Relaxed structures from a DFT study of anatase TiO2 with 2 Bi for Ti and 1 O vacancy in 16 formula units; lowest arrangement found, stress-free

They can include metastable forms, forms that only their symmetry keeps from distorting, and reference structures, such as a clean host or a free molecule. Many lattices were held, and may come from another functional. Learned potentials proposed many of the starting structures, and made any amorphous part.

A crystal, started in the anatase structure (Bi2Ti14O31), loosely relaxed in PBEsol with the lattice free:
{"group": "P2", "cell": {"a": 7.487, "b": 7.649, "c": 10.018, "beta": 92.32}, "sites": [["Bi", "2e", 0.3228, 0.2513, 0.3667], ["O", "1b", 0, 0.2529, 0.5], ["O", "2e", 0.1098, 0.2531, 0.8377], ["O", "2e", 0.1168, 0.7534, 0.8299], ["O", "2e", 0.1204, 0.7542, 0.4221], ["O", "2e", 0.1249, 0.5052, 0.6793], ["O", "2e", 0.1267, 0.0013, 0.6794], ["O", "2e", 0.1268, 0.509, 0.0778], ["O", "2e", 0.1271, 0.9979, 0.0783], ["O", "2e", 0.3682, 0.5037, 0.9199], ["O", "2e", 0.3684, 0.9992, 0.92], ["O", "2e", 0.374, 0.5219, 0.3132], ["O", "2e", 0.3741, 0.7506, 0.5745], ["O", "2e", 0.3788, 0.2538, 0.5995], ["O", "2e", 0.3792, 0.9821, 0.3143], ["O", "2e", 0.3804, 0.2539, 0.1503], ["O", "2e", 0.3842, 0.751, 0.154], ["Ti", "2e", 0.1154, 0.5106, 0.8777], ["Ti", "2e", 0.1164, 0.9975, 0.8779], ["Ti", "2e", 0.1255, 0.7531, 0.6288], ["Ti", "2e", 0.1536, 0.2532, 0.6533], ["Ti", "2e", 0.374, 0.7515, 0.3731], ["Ti", "2e", 0.384, 0.4962, 0.1176], ["Ti", "2e", 0.3841, 0.9848, 0.1185]]}

A crystal, started in the anatase structure (Bi2Ti14O31), relaxed in PBEsol with the lattice free:
{"group": "P-1", "cell": {"a": 7.487, "b": 7.663, "c": 10.005, "alpha": 90.28, "beta": 92.3, "gamma": 90.07}, "sites": [["Bi", "2i", 0.1766, 0.0011, 0.1336], ["O", "1d", 0.5, 0, 0], ["O", "2i", 0.1155, 0.5035, 0.3471], ["O", "2i", 0.1194, 0.9994, 0.3503], ["O", "2i", 0.1213, 0.0009, 0.9004], ["O", "2i", 0.1222, 0.2712, 0.1858], ["O", "2i", 0.1258, 0.7306, 0.1873], ["O", "2i", 0.1259, 0.5001, 0.9255], ["O", "2i", 0.1315, 0.7488, 0.581], ["O", "2i", 0.1322, 0.2528, 0.5798], ["O", "2i", 0.3728, 0.2563, 0.4209], ["O", "2i", 0.3733, 0.7451, 0.4228], ["O", "2i", 0.3738, 0.7481, 0.821], ["O", "2i", 0.3746, 0.2518, 0.8207], ["O", "2i", 0.3797, 0.4988, 0.0781], ["O", "2i", 0.3832, 0.499, 0.6701], ["O", "2i", 0.3906, 0.9996, 0.6622], ["Ti", "2i", 0.1153, 0.761, 0.3836], ["Ti", "2i", 0.1163, 0.2729, 0.3813], ["Ti", "2i", 0.1263, 0.5013, 0.1268], ["Ti", "2i", 0.3466, 0, 0.8466], ["Ti", "2i", 0.3746, 0.4996, 0.8709], ["Ti", "2i", 0.3841, 0.741, 0.6228], ["Ti", "2i", 0.3843, 0.2542, 0.6218]]}

A crystal, started in the anatase structure (Bi2Ti14O31), relaxed in r2SCAN+rVV10 with the lattice free:
{"group": "P-1", "cell": {"a": 7.494, "b": 7.667, "c": 9.975, "alpha": 90.28, "beta": 92.55, "gamma": 90.09}, "sites": [["Bi", "2i", 0.1775, 0.0018, 0.1343], ["O", "1d", 0.5, 0, 0], ["O", "2i", 0.1164, 0.5035, 0.3463], ["O", "2i", 0.1174, 0.9997, 0.3508], ["O", "2i", 0.1197, 0.2706, 0.1849], ["O", "2i", 0.1197, 0.0007, 0.9004], ["O", "2i", 0.1238, 0.7319, 0.186], ["O", "2i", 0.1257, 0.4995, 0.9249], ["O", "2i", 0.1317, 0.7475, 0.5811], ["O", "2i", 0.1324, 0.2538, 0.5802], ["O", "2i", 0.3722, 0.2555, 0.4201], ["O", "2i", 0.3728, 0.7462, 0.422], ["O", "2i", 0.3729, 0.7479, 0.8213], ["O", "2i", 0.3739, 0.2515, 0.821], ["O", "2i", 0.3799, 0.499, 0.0788], ["O", "2i", 0.3842, 0.4988, 0.6694], ["O", "2i", 0.3897, 0.9994, 0.6619], ["Ti", "2i", 0.1142, 0.7605, 0.3829], ["Ti", "2i", 0.1152, 0.2719, 0.381], ["Ti", "2i", 0.1265, 0.5017, 0.1274], ["Ti", "2i", 0.3451, 0.9997, 0.8469], ["Ti", "2i", 0.3735, 0.4994, 0.8711], ["Ti", "2i", 0.3847, 0.7407, 0.6227], ["Ti", "2i", 0.385, 0.2538, 0.6218]]}

A crystal, started in the anatase structure (Bi2Ti14O31), relaxed in LDA with the lattice free:
{"group": "P-1", "cell": {"a": 7.426, "b": 7.587, "c": 9.916, "alpha": 90.21, "beta": 92.49, "gamma": 90.09}, "sites": [["Bi", "2i", 0.1805, 0.0018, 0.1326], ["O", "1d", 0.5, 0, 0], ["O", "2i", 0.1176, 0.5031, 0.3435], ["O", "2i", 0.1185, 0.0006, 0.3505], ["O", "2i", 0.1192, 0.2697, 0.185], ["O", "2i", 0.12, 0.0005, 0.9009], ["O", "2i", 0.1232, 0.733, 0.186], ["O", "2i", 0.1256, 0.4994, 0.9249], ["O", "2i", 0.1316, 0.7469, 0.5807], ["O", "2i", 0.132, 0.2545, 0.58], ["O", "2i", 0.3722, 0.2552, 0.4209], ["O", "2i", 0.3726, 0.7456, 0.4223], ["O", "2i", 0.3733, 0.748, 0.8213], ["O", "2i", 0.3739, 0.2516, 0.821], ["O", "2i", 0.3793, 0.4993, 0.078], ["O", "2i", 0.3844, 0.4992, 0.6699], ["O", "2i", 0.3896, 0.9995, 0.6613], ["Ti", "2i", 0.1148, 0.7581, 0.3822], ["Ti", "2i", 0.1153, 0.2678, 0.3808], ["Ti", "2i", 0.1268, 0.5015, 0.128], ["Ti", "2i", 0.3454, 0.9998, 0.8463], ["Ti", "2i", 0.3726, 0.4996, 0.8716], ["Ti", "2i", 0.3844, 0.7417, 0.6224], ["Ti", "2i", 0.3846, 0.2549, 0.6218]]}
